Relaxed structures from a DFT study of interstitial H in amorphous In-Ga-Zn oxide (In:Ga:Zn = 10:1:1)

They can include metastable forms and reference structures, such as a clean host or a free molecule. Learned potentials proposed many of the starting structures, and made any amorphous part.

A periodic cell (Ga6HIn60O105Zn6, charge -1), relaxed in r2SCAN:
178
Lattice="13.3636 0 0 0 13.3636 0 0 0 13.3636" pbc="T T T"
O 0.337 1.853 0.056
In 4.155 3.364 0.147
In 7.47 3.343 0.234
In 6.341 10.063 0.202
O 3.406 8.171 0.31
In 10.551 3.67 0.367
In 8.149 6.645 0.423
O 0.906 6.142 0.594
O 2.222 13.063 0.84
O 4.261 5.507 0.931
O 1.459 9.93 0.957
H 7.972 1.26 1.061
O 11.024 1.681 1.065
O 12.474 4.198 1.115
O 6.705 8.166 1.28
O 4.58 10.682 1.307
Zn 8.506 12.271 1.279
O 2.469 3.11 1.359
O 7.114 5.077 1.37
O 10.004 9.806 1.488
O 5.682 2.843 1.641
In 2.686 6.718 1.623
In 12.958 9.368 1.601
O 4.567 0.131 1.894
O 7.934 0.814 1.938
O 7.397 10.888 1.889
In 12.909 2.263 2.025
O 10.236 12.738 2.135
O 12.237 7.59 2.206
In 2.683 1.2 2.301
O 9.591 3.587 2.43
In 2.942 9.897 2.397
Zn 5.224 4.582 2.52
O 8.935 6.966 2.486
In 13.067 5.714 2.592
In 8.268 9.029 2.651
In 6.051 1.085 2.857
In 9.861 1.347 2.911
Zn 5.669 7.649 2.931
O 12.601 10.895 2.931
O 3.787 8.014 3.092
In 5.606 11.164 3.09
O 0.792 1.105 3.238
In 8.047 5.182 3.205
In 10.573 10.99 3.176
O 1.642 6.325 3.377
Zn 10.699 7.412 3.373
O 0.436 3.839 3.469
O 6.02 5.897 3.772
O 11.641 2.142 3.871
O 1.527 9.268 3.863
O 6.454 9.284 3.911
O 3.617 11.292 3.881
O 4.055 3.719 3.984
O 11.464 5.766 4.011
O 9.896 9.048 4.11
O 6.575 12.612 4.077
O 3.398 1.04 4.344
In 2.234 4.564 4.336
In 10.617 3.957 4.383
In 0.317 10.68 4.646
O 6.098 1.687 4.8
O 9.133 1.122 4.922
In 0.173 2.274 4.928
O 8.559 4.164 4.872
Ga 3.046 12.695 4.917
In 2.63 7.864 4.987
O 10.166 11.503 5.129
Ga 4.46 2.448 5.288
O 1.273 12.318 5.441
O 3.239 5.942 5.739
In 7.632 2.613 5.86
In 5.372 5.684 5.874
In 6.272 9.053 5.993
O 12.428 9.83 5.998
Ga 9.617 13.011 5.954
O 1.33 3.754 6.106
In 6.241 12.75 6.082
In 10.264 9.579 6.174
O 5.766 3.687 6.323
O 11.403 3.739 6.312
O 6.767 7.103 6.266
O 0.94 7.387 6.255
O 4.071 8.834 6.365
O 4.055 12.523 6.456
O 13.359 1.377 6.812
O 3.595 2.232 6.947
Ga 12.888 8.293 6.917
O 8.299 9.166 6.909
O 11.152 7.621 7.027
O 8.152 12.566 6.992
O 6.028 10.814 7.098
In 11.175 1.964 7.284
In 1.588 5.662 7.331
O 10.845 13.321 7.313
O 9.034 5.428 7.384
In 0.648 12.681 7.396
O 6.161 0.919 7.54
O 8.857 2.302 7.523
In 11.142 5.537 7.493
In 3.869 10.611 7.572
In 1.582 2.514 7.886
In 8.031 7.138 8.009
O 5.109 5.678 8.083
O 1.796 10.879 8.134
In 4.194 0.5 8.197
In 4.667 3.651 8.231
O 10.348 10.418 8.201
In 8.097 10.8 8.24
O 13.104 5.201 8.273
O 2.065 0.431 8.519
O 2.58 4.286 8.726
O 13.032 8.756 8.691
In 7.925 0.777 8.767
O 2.341 7.001 8.845
In 8.659 3.948 8.922
In 4.467 7.443 8.928
O 6.472 7.865 9.242
O 13.001 12.547 9.196
O 11.637 2.23 9.255
O 4.116 12.065 9.296
In 10.973 12.142 9.325
O 6.418 3.447 9.444
In 1.565 8.917 9.432
O 3.752 9.369 9.423
O 10.635 4.851 9.52
In 11.121 8.84 9.524
O 9.205 8.037 9.629
O 8.958 12.459 9.591
O 4.105 2.045 9.682
O 0.782 2.546 9.923
O 8.077 5.619 9.992
O 7.013 10.572 9.99
In 12.544 4.098 10.052
In 2.067 12.027 10.054
Zn 13.05 0.9 10.194
O 8.793 2.222 10.225
O 6.665 0.275 10.389
In 2.299 5.581 10.532
In 6.184 5.236 10.63
In 5.024 10.75 10.686
Ga 10.501 2.012 10.751
O 4.3 6.24 10.871
O 11.659 7.262 10.92
O 1.027 10.394 10.942
In 2.515 1.985 11.042
In 5.794 1.968 11.002
In 9.846 6.199 11.023
In 7.511 8.567 10.96
O 11.046 10.506 10.968
O 11.277 0.35 11.129
O 1.367 0.213 11.336
O 0.374 5.165 11.439
O 1.644 7.781 11.372
In 7.826 12.135 11.394
O 11.364 3.241 11.797
O 5.519 9.04 11.905
Zn 12.766 10.766 11.872
O 3.315 11.3 11.884
O 2.674 3.89 11.974
O 6.768 6.629 12.143
O 5.829 3.726 12.183
In 13.213 7.141 12.27
O 4.145 1.371 12.4
O 9.178 7.789 12.366
O 8.189 10.203 12.364
In 2.334 9.524 12.477
O 5.936 11.889 12.467
In 4.901 7.116 12.784
In 10.179 9.543 12.777
O 9.408 5.154 12.87
O 9.018 12.912 12.919
O 12.352 9.09 12.984
Ga 0.826 0.085 13.134
O 12.77 12.251 13.166
In 10.997 13.33 13.245
In 0.927 3.999 13.266
In 4.159 12.68 13.36

A periodic cell (Ga6HIn60O105Zn6, charge -1), relaxed in HSE06:
178
Lattice="13.3636 0 0 0 13.3636 0 0 0 13.3636" pbc="T T T"
O 0.331 1.832 0.054
In 4.154 3.344 0.124
In 7.456 3.354 0.222
In 6.351 10.062 0.178
O 3.392 8.153 0.284
In 10.533 3.67 0.405
In 8.238 6.67 0.456
O 0.889 6.131 0.563
O 2.249 13.063 0.799
O 4.239 5.5 0.937
O 1.468 9.921 0.955
H 8.003 1.287 1.079
O 11.037 1.673 1.08
O 12.512 4.146 1.128
O 2.49 3.06 1.332
O 6.747 8.211 1.288
O 4.58 10.679 1.269
Zn 8.523 12.296 1.27
O 7.189 5.093 1.364
O 9.963 9.842 1.48
O 5.69 2.871 1.623
In 2.663 6.717 1.597
In 12.975 9.374 1.605
O 4.61 0.143 1.843
O 7.939 0.833 1.941
O 7.375 10.934 1.861
In 12.918 2.242 2.031
O 12.276 7.616 2.245
O 10.226 12.75 2.164
In 2.701 1.172 2.279
In 2.952 9.904 2.385
O 9.594 3.537 2.495
Zn 5.206 4.593 2.517
O 8.9 7.012 2.548
In 13.046 5.7 2.562
In 8.254 9.077 2.651
In 6.055 1.121 2.844
In 9.873 1.35 2.931
Zn 5.658 7.677 2.893
O 12.595 10.888 2.935
In 5.588 11.233 3.028
O 3.765 8.017 3.056
O 0.818 1.096 3.225
In 8.057 5.197 3.212
In 10.578 11.004 3.176
O 1.611 6.313 3.324
Zn 10.694 7.427 3.345
O 0.439 3.827 3.481
O 6.02 5.921 3.758
O 1.523 9.3 3.843
O 3.603 11.345 3.807
O 11.666 2.138 3.896
O 6.432 9.339 3.871
O 4.039 3.757 4.002
O 11.448 5.751 3.953
O 9.892 9.091 4.101
O 6.508 12.653 4.089
O 3.432 1.036 4.319
In 2.206 4.578 4.325
In 10.632 3.955 4.386
In 0.301 10.676 4.647
O 6.137 1.791 4.75
O 9.145 1.152 4.933
In 0.204 2.25 4.913
O 8.585 4.261 4.911
Ga 3.047 12.699 4.905
In 2.589 7.887 4.953
O 10.196 11.534 5.135
Ga 4.479 2.473 5.277
O 1.281 12.287 5.46
O 3.178 5.979 5.667
In 5.307 5.704 5.821
In 7.644 2.698 5.86
In 6.194 9.101 5.913
Ga 9.607 13.034 5.949
O 12.42 9.809 5.986
O 1.34 3.737 6.098
In 6.226 12.731 6.088
O 4.018 8.956 6.213
In 10.266 9.604 6.155
O 5.763 3.728 6.322
O 11.312 3.772 6.349
O 6.637 7.174 6.322
O 0.945 7.41 6.28
O 4.042 12.511 6.449
O 13.356 1.373 6.797
O 3.615 2.236 6.937
Ga 12.861 8.275 6.921
O 8.279 9.172 6.87
O 11.126 7.593 6.992
O 8.141 12.546 6.969
O 6.019 10.803 7.089
In 11.157 1.989 7.295
In 1.603 5.675 7.335
O 10.767 0.007 7.354
In 0.672 12.681 7.402
O 6.151 0.88 7.535
O 8.809 2.344 7.536
In 11.107 5.543 7.536
O 8.946 5.447 7.58
In 3.85 10.599 7.554
In 1.588 2.512 7.862
O 4.84 5.72 7.91
In 8.028 7.237 7.914
In 4.194 0.495 8.186
In 4.651 3.691 8.216
O 13.112 5.196 8.237
O 10.323 10.396 8.191
In 8.089 10.798 8.214
O 1.805 10.861 8.175
O 2.077 0.425 8.508
In 7.935 0.752 8.73
O 2.551 4.269 8.731
O 12.993 8.752 8.69
O 2.304 6.987 8.901
In 8.672 3.934 9.042
In 4.461 7.36 9.031
O 12.958 12.546 9.143
O 11.647 2.245 9.255
O 4.13 12.043 9.283
In 10.945 12.126 9.315
O 6.382 3.584 9.429
In 1.53 8.899 9.441
O 3.821 9.309 9.36
O 10.7 4.88 9.521
O 6.54 7.296 9.481
In 11.079 8.821 9.528
O 9.177 7.955 9.592
O 8.913 12.398 9.577
O 4.12 2.051 9.652
O 0.793 2.52 9.9
O 6.994 10.395 9.915
In 12.575 4.088 10.017
In 2.102 12.006 10.062
Zn 13.053 0.88 10.159
O 8.814 2.115 10.181
O 6.679 0.303 10.382
In 2.288 5.53 10.535
Ga 10.509 2.007 10.748
O 8.311 5.063 10.712
In 6.298 5.317 10.692
In 5.039 10.71 10.659
O 4.281 6.183 10.91
O 11.681 7.307 10.935
O 1.029 10.402 10.934
In 2.531 1.967 11.007
In 5.805 2.013 10.952
In 7.532 8.514 10.983
O 11.036 10.492 10.951
O 11.282 0.344 11.109
In 9.981 6.144 11.162
O 1.386 0.199 11.312
O 0.37 5.153 11.425
O 1.617 7.816 11.387
In 7.82 12.152 11.391
O 11.294 3.262 11.803
O 5.536 9.015 11.887
Zn 12.756 10.754 11.867
O 3.334 11.264 11.856
O 2.642 3.849 11.972
O 5.809 3.707 12.183
O 6.768 6.637 12.273
In 13.215 7.137 12.28
O 9.14 7.844 12.314
O 8.184 10.247 12.337
O 4.156 1.357 12.351
O 5.929 11.866 12.409
In 2.326 9.526 12.478
In 4.887 7.099 12.797
In 10.162 9.566 12.779
O 9.044 12.914 12.901
O 12.329 9.109 13.008
Ga 0.837 0.082 13.111
O 12.765 12.269 13.14
In 11.01 0 13.224
O 9.925 5.525 13.211
In 0.915 3.97 13.259
In 4.174 12.687 13.314

A periodic cell (Ga6HIn60O105Zn6, charge -1), relaxed in r2SCAN:
178
Lattice="13.3636 0 0 0 13.3636 0 0 0 13.3636" pbc="T T T"
O 0.484 1.814 0.023
In 6.38 10.039 0.104
In 4.236 3.243 0.172
O 3.44 8.11 0.179
In 10.647 3.562 0.251
O 0.892 6.137 0.55
In 8.21 6.495 0.592
O 4.231 5.458 0.938
O 1.409 9.823 0.901
O 2.195 12.931 0.886
O 11.206 1.555 1.003
O 12.558 4.128 1.072
In 7.616 3.147 1.162
O 6.723 8.214 1.236
O 4.544 10.628 1.2
Zn 8.248 12.645 1.211
O 2.553 3.041 1.39
O 10.051 9.751 1.431
In 12.861 9.413 1.539
In 2.668 6.747 1.561
O 7.365 11.032 1.74
O 4.65 0.016 1.893
O 5.621 2.817 1.865
O 7.231 5.065 1.869
O 7.868 1.094 1.971
In 12.982 2.21 1.988
O 10.091 12.711 1.986
O 9.608 3.373 2.228
O 12.257 7.624 2.221
In 2.717 1.124 2.289
In 2.824 10.023 2.368
Zn 5.204 4.655 2.536
In 13.05 5.709 2.524
O 8.851 7.134 2.632
In 8.248 9.188 2.567
In 9.881 1.296 2.816
Zn 5.511 7.887 2.765
O 12.562 10.973 2.856
In 6.063 1.003 2.991
O 3.646 8.143 2.98
In 5.54 11.264 2.951
In 10.525 11.052 3.094
O 0.838 1.106 3.268
O 1.63 6.333 3.323
Zn 10.698 7.488 3.342
O 0.435 3.855 3.448
O 11.64 2.158 3.796
O 5.605 6.164 3.754
O 6.435 9.38 3.804
O 3.575 11.368 3.808
O 11.388 5.759 3.871
In 7.697 5.902 3.861
O 1.454 9.357 3.868
O 4.095 3.79 4.103
O 9.901 9.162 4.074
O 6.606 12.531 4.085
In 10.514 3.957 4.172
O 3.474 1.037 4.322
In 2.218 4.56 4.294
In 0.217 10.757 4.609
O 8.489 4.225 4.674
O 9.167 1.196 4.879
In 0.119 2.322 4.916
In 2.552 7.89 4.902
Ga 3.021 12.717 4.923
O 6.091 1.555 4.983
O 10.283 11.619 5.073
Ga 4.475 2.459 5.334
O 1.251 12.337 5.433
O 3.115 5.981 5.708
In 7.664 2.704 5.769
In 5.209 5.71 5.847
O 6.952 6.978 5.872
In 6.271 9.007 5.865
Ga 9.609 13.076 5.907
O 12.412 9.89 6.027
O 1.343 3.735 6.092
In 10.263 9.674 6.122
In 6.205 12.768 6.074
O 11.321 3.774 6.167
O 4.113 8.83 6.202
O 5.801 3.724 6.299
O 0.933 7.429 6.265
O 4.035 12.507 6.453
O 13.332 1.385 6.79
O 8.279 9.159 6.794
O 11.122 7.62 6.942
Ga 12.854 8.307 6.88
O 8.143 12.571 6.907
O 3.637 2.23 6.995
O 6.028 10.769 7.024
In 11.155 2.031 7.225
O 10.744 0.035 7.348
O 9.001 5.437 7.345
In 1.609 5.67 7.317
O 8.831 2.39 7.448
In 11.136 5.529 7.426
In 0.622 12.669 7.378
In 3.889 10.548 7.519
O 6.135 0.766 7.717
In 1.588 2.512 7.869
O 5.079 5.718 7.931
In 8.072 7.187 7.856
O 1.819 10.819 8.108
In 8.017 10.812 8.137
In 4.14 0.477 8.228
O 13.104 5.175 8.202
O 10.259 10.458 8.165
In 4.732 3.66 8.288
O 2.035 0.4 8.505
In 7.957 0.867 8.692
O 2.625 4.263 8.718
O 13.009 8.716 8.669
In 8.623 4.014 8.913
O 2.399 6.952 8.856
O 6.535 7.986 9.021
In 4.562 7.338 9.055
O 11.682 2.234 9.189
O 12.956 12.511 9.15
O 4.125 12.012 9.288
In 10.899 12.189 9.29
O 6.476 3.422 9.434
In 1.571 8.855 9.373
O 3.79 9.288 9.377
O 10.633 4.878 9.473
O 9.225 8.013 9.53
In 11.11 8.855 9.483
O 8.839 12.535 9.563
O 4.185 1.99 9.752
O 0.824 2.514 9.912
O 7 10.612 9.932
In 12.571 4.096 9.993
In 2.071 11.962 10.027
Zn 13.075 0.873 10.145
O 8.85 2.201 10.094
O 8.053 5.601 10.146
In 2.365 5.514 10.534
In 5.001 10.628 10.635
Ga 10.537 2.018 10.686
In 7.593 8.611 10.807
O 4.442 6.067 10.857
O 11.602 7.299 10.942
O 1.008 10.333 10.884
O 11.004 10.513 10.912
In 6.341 4.837 11.011
O 11.257 0.326 11.063
In 5.928 1.555 11.075
In 2.547 1.928 11.057
In 9.848 6.163 11.088
O 1.368 0.136 11.308
O 1.634 7.726 11.319
O 0.417 5.135 11.394
In 7.809 12.152 11.366
O 11.461 3.234 11.689
O 5.673 8.885 11.803
Zn 12.74 10.735 11.79
O 3.316 11.187 11.851
O 2.737 3.846 11.991
In 13.204 7.09 12.223
O 8.964 7.775 12.327
O 8.246 10.277 12.287
O 5.91 11.85 12.333
O 4.07 1.21 12.442
O 5.978 3.281 12.374
In 2.291 9.447 12.43
O 6.739 6.189 12.513
In 10.157 9.443 12.717
In 4.949 7.022 12.775
O 8.921 13.148 12.822
H 8.732 1.609 12.856
O 8.791 2.589 12.906
O 12.319 9.068 12.922
Ga 0.843 0.02 13.114
O 9.774 5.365 13.078
O 12.762 12.198 13.111
In 0.994 3.969 13.246
In 10.967 13.243 13.192
In 4.122 12.582 13.345

A periodic cell (Ga6HIn60O105Zn6, charge -1), relaxed in HSE06:
178
Lattice="13.3636 0 0 0 13.3636 0 0 0 13.3636" pbc="T T T"
O 0.458 1.822 0.016
O 3.447 8.07 0.147
In 6.401 10.032 0.093
In 4.225 3.257 0.172
In 10.649 3.575 0.263
O 0.884 6.131 0.526
In 8.197 6.48 0.612
O 2.185 12.931 0.848
O 4.213 5.437 0.947
O 1.44 9.787 0.912
O 11.194 1.568 1.003
O 12.567 4.122 1.076
O 6.735 8.218 1.241
O 4.554 10.617 1.191
Zn 8.263 12.653 1.22
O 2.556 2.993 1.35
In 7.673 3.138 1.321
O 10.02 9.745 1.43
In 2.661 6.733 1.539
In 12.904 9.374 1.548
O 7.362 11.03 1.733
O 4.634 0.044 1.845
O 5.641 2.819 1.848
O 7.256 5.065 1.924
O 7.876 1.079 2.042
In 12.975 2.213 1.985
O 10.105 12.715 1.993
O 12.271 7.617 2.25
In 2.709 1.101 2.269
O 9.637 3.35 2.278
In 2.836 10.004 2.381
Zn 5.196 4.65 2.546
In 13.044 5.693 2.529
In 8.247 9.187 2.571
O 8.832 7.138 2.668
Zn 5.512 7.874 2.768
O 12.582 10.928 2.846
In 9.907 1.276 2.853
In 5.546 11.235 2.936
In 6.027 0.994 2.987
O 3.637 8.125 2.964
In 10.554 11.044 3.067
O 0.835 1.105 3.244
O 1.624 6.316 3.294
Zn 10.692 7.486 3.348
O 0.442 3.845 3.452
O 11.655 2.166 3.81
O 5.617 6.155 3.772
O 6.434 9.379 3.805
O 3.579 11.377 3.769
O 11.377 5.735 3.851
In 7.7 5.897 3.897
O 1.47 9.37 3.888
O 4.059 3.773 4.079
O 9.896 9.193 4.076
O 6.522 12.543 4.07
In 10.511 3.949 4.21
O 3.475 1.015 4.302
In 2.206 4.568 4.299
In 0.206 10.75 4.614
O 8.483 4.217 4.707
O 9.2 1.208 4.91
In 0.142 2.295 4.901
In 2.547 7.894 4.903
Ga 3.033 12.699 4.915
O 6.1 1.58 4.963
O 10.428 11.659 5.039
Ga 4.478 2.462 5.314
O 1.263 12.305 5.446
O 3.103 5.988 5.689
In 7.66 2.688 5.804
In 5.199 5.727 5.85
O 6.934 6.997 5.886
In 6.264 9.013 5.859
Ga 9.623 13.052 5.891
O 12.424 9.884 6.037
O 1.347 3.727 6.085
In 10.275 9.733 6.112
In 6.22 12.719 6.071
O 11.259 3.784 6.211
O 4.1 8.847 6.168
O 5.781 3.741 6.276
O 0.949 7.444 6.289
O 4.042 12.48 6.444
O 8.16 12.352 6.705
O 13.339 1.385 6.772
O 8.295 9.173 6.783
O 11.137 7.616 6.916
Ga 12.855 8.307 6.896
O 3.652 2.22 6.981
O 5.997 10.727 7.048
In 11.105 2.034 7.23
O 10.726 0.052 7.336
In 1.625 5.683 7.323
O 9.018 5.498 7.37
In 11.151 5.556 7.439
In 0.631 12.676 7.378
O 8.763 2.382 7.52
In 3.88 10.53 7.52
O 6.165 0.684 7.702
In 1.599 2.504 7.841
In 8.108 7.255 7.831
O 4.995 5.73 7.906
O 1.833 10.813 8.14
In 8.011 10.835 8.12
In 4.154 0.464 8.199
O 13.119 5.188 8.184
O 10.253 10.485 8.174
In 4.731 3.67 8.262
O 2.05 0.391 8.486
O 2.624 4.254 8.7
O 13 8.709 8.69
In 8.649 4.088 8.905
O 2.394 6.951 8.885
In 7.768 1.069 8.96
O 6.554 7.926 9.047
In 4.572 7.327 9.079
O 12.906 12.528 9.102
O 11.684 2.271 9.171
In 10.845 12.251 9.244
O 6.506 3.479 9.338
O 4.137 12.013 9.298
In 1.565 8.859 9.392
O 3.812 9.276 9.374
O 10.67 4.928 9.482
O 9.243 8.037 9.525
In 11.109 8.894 9.508
O 8.777 12.631 9.521
O 4.178 1.982 9.718
O 0.826 2.511 9.874
O 7.034 10.59 9.923
In 12.593 4.113 9.967
In 2.106 11.955 10.034
Zn 13.073 0.868 10.104
O 8.884 2.362 10.177
O 8.09 5.586 10.232
In 2.384 5.481 10.514
In 5.03 10.615 10.62
Ga 10.572 2.074 10.68
In 7.617 8.597 10.796
O 4.448 6.045 10.854
O 1.018 10.36 10.897
O 10.983 10.52 10.932
O 11.233 0.362 11.039
In 2.539 1.925 11.016
In 6.374 4.786 11.015
O 11.584 7.34 10.997
In 5.805 1.46 11.129
In 9.876 6.155 11.136
O 1.368 0.139 11.28
O 1.621 7.764 11.324
O 0.438 5.15 11.362
In 7.861 12.099 11.353
O 11.485 3.277 11.701
O 5.708 8.869 11.801
Zn 12.73 10.749 11.792
O 3.35 11.151 11.845
O 2.707 3.817 11.977
In 13.219 7.094 12.209
O 5.851 3.237 12.273
O 8.942 7.759 12.338
O 8.265 10.253 12.286
O 5.937 11.842 12.304
O 4.04 1.141 12.395
In 2.304 9.444 12.436
O 6.706 6.085 12.585
In 10.166 9.406 12.729
In 4.959 7.001 12.753
O 8.914 13.146 12.813
H 8.68 1.699 12.863
O 12.323 9.085 12.947
O 8.742 2.664 12.985
Ga 0.836 0.04 13.088
O 9.813 5.398 13.136
O 12.739 12.246 13.08
In 0.974 3.959 13.222
In 10.953 13.283 13.166
In 4.116 12.545 13.341

A periodic cell (Ga6In60O105Zn6), relaxed in r2SCAN:
177
Lattice="13.3636 0 0 0 13.3636 0 0 0 13.3636" pbc="T T T"
O 0.462 1.855 0.099
In 4.239 3.339 0.134
In 6.316 10.074 0.11
In 10.695 3.712 0.341
O 3.472 8.144 0.278
In 8.437 6.632 0.355
In 7.532 2.996 0.498
O 0.909 6.188 0.597
O 4.31 5.495 0.946
O 1.459 9.893 0.915
O 2.296 13.056 0.883
O 11.197 1.687 1.11
O 12.607 4.172 1.167
O 7.413 4.965 1.163
O 6.682 8.182 1.191
O 4.539 10.707 1.186
Zn 8.374 12.553 1.191
O 2.58 3.119 1.397
O 9.988 9.811 1.453
In 2.695 6.739 1.594
In 12.931 9.41 1.563
O 7.921 1.126 1.669
O 5.712 2.87 1.742
O 7.356 11.02 1.736
O 4.711 0.095 1.882
In 12.987 2.267 2.093
O 10.125 12.812 2.11
In 2.75 1.204 2.326
O 12.259 7.66 2.288
O 9.594 3.583 2.352
In 2.922 9.94 2.369
O 8.902 7.055 2.458
In 8.222 9.122 2.547
Zn 5.122 4.565 2.573
In 13.041 5.756 2.595
In 9.815 1.431 2.806
Zn 5.646 7.701 2.839
O 12.556 10.981 2.849
In 6.212 1.056 2.869
In 5.562 11.319 2.94
O 3.762 8.052 3.049
In 8.054 5.232 3.095
In 10.518 11.06 3.107
O 0.856 1.152 3.331
O 1.627 6.34 3.337
Zn 10.66 7.476 3.347
O 0.362 3.877 3.567
O 6.029 5.922 3.668
O 1.481 9.356 3.82
O 6.417 9.37 3.764
O 3.588 11.388 3.784
O 11.614 2.153 3.905
O 4.019 3.753 4.029
O 11.393 5.79 3.992
O 6.674 12.583 4.047
O 9.848 9.141 4.062
O 3.426 1.041 4.342
In 2.172 4.577 4.339
In 10.613 3.956 4.376
In 0.259 10.784 4.575
O 9.065 1.201 4.821
O 8.565 4.287 4.808
O 6.053 1.612 4.853
In 2.568 7.919 4.92
Ga 2.997 12.711 4.909
In 0.088 2.296 5.024
O 10.292 11.62 5.092
Ga 4.426 2.45 5.29
O 1.235 12.362 5.487
In 7.584 2.73 5.713
O 3.178 5.99 5.651
In 5.295 5.711 5.783
In 6.189 9.135 5.819
Ga 9.612 13.114 5.847
O 12.437 9.866 5.944
In 6.218 12.818 6.032
O 1.342 3.744 6.137
In 10.291 9.654 6.093
O 4.019 8.994 6.151
O 5.743 3.724 6.27
O 6.624 7.192 6.252
O 0.985 7.433 6.288
O 11.328 3.723 6.386
O 4.033 12.539 6.427
O 8.285 9.184 6.779
O 13.236 1.43 6.946
Ga 12.918 8.351 6.882
O 8.159 12.599 6.88
O 3.596 2.255 6.966
O 11.18 7.657 6.984
O 6.034 10.842 7.017
O 10.697 0.073 7.353
O 8.653 2.405 7.405
O 9.02 5.488 7.44
In 11.209 5.599 7.435
In 1.714 5.702 7.357
In 10.987 2.061 7.518
In 3.868 10.62 7.515
In 0.631 12.72 7.46
O 6.143 0.804 7.675
In 8.07 7.262 7.81
In 1.529 2.548 7.905
O 4.814 5.705 7.877
O 10.326 10.387 8.13
In 8.059 10.818 8.107
In 4.144 0.505 8.161
In 4.676 3.686 8.236
O 13.197 5.237 8.213
O 1.823 10.933 8.181
O 2.051 0.476 8.576
In 8.054 0.754 8.628
O 13.058 8.855 8.643
O 2.549 4.232 8.835
In 8.741 3.984 8.885
O 2.402 6.995 8.916
In 4.565 7.346 9.064
O 12.906 12.637 9.222
O 3.862 9.315 9.309
O 4.172 12.077 9.287
In 10.933 12.096 9.262
O 9.883 2.127 9.448
O 6.441 3.542 9.442
O 10.784 4.828 9.363
O 6.635 7.23 9.431
In 1.585 8.908 9.428
O 9.251 7.87 9.532
In 11.131 8.806 9.46
O 8.911 12.355 9.496
O 4.117 2.045 9.68
O 7.001 10.386 9.832
O 0.531 2.492 9.873
In 12.668 4.292 10.071
In 2.142 12.026 10.089
Zn 13.007 0.838 10.454
O 7.275 0.68 10.593
In 2.398 5.614 10.609
In 5.056 10.687 10.614
O 8.463 4.91 10.687
In 6.433 5.205 10.784
O 11.84 7.214 10.755
In 7.583 8.479 10.922
O 1.067 10.401 10.929
O 11.069 10.508 10.878
In 2.479 2.006 10.991
In 5.776 1.95 10.96
O 4.428 6.132 10.959
In 10.063 6.173 11.053
O 11.264 0.527 11.248
Ga 10.316 2.16 11.227
In 7.885 12.106 11.336
O 1.402 0.225 11.357
O 1.681 7.808 11.376
O 0.505 5.218 11.489
O 11.606 3.386 11.693
O 5.516 8.985 11.822
Zn 12.785 10.751 11.833
O 3.364 11.286 11.85
O 2.721 3.838 11.984
O 6.92 6.65 12.21
O 9.287 7.883 12.231
O 8.086 10.146 12.241
O 6.041 3.533 12.318
In 13.229 7.183 12.292
O 5.964 11.935 12.301
O 4.164 1.342 12.361
In 2.398 9.511 12.47
O 9.174 2.486 12.664
In 10.108 9.748 12.735
In 5.051 7.106 12.88
O 12.314 9.114 12.95
O 9.303 12.386 12.857
O 10.185 5.599 13.123
O 12.832 12.255 13.127
Ga 0.89 0.08 13.184
In 0.991 4.007 13.302
In 4.203 12.685 13.326
In 11.051 13.33 13.339
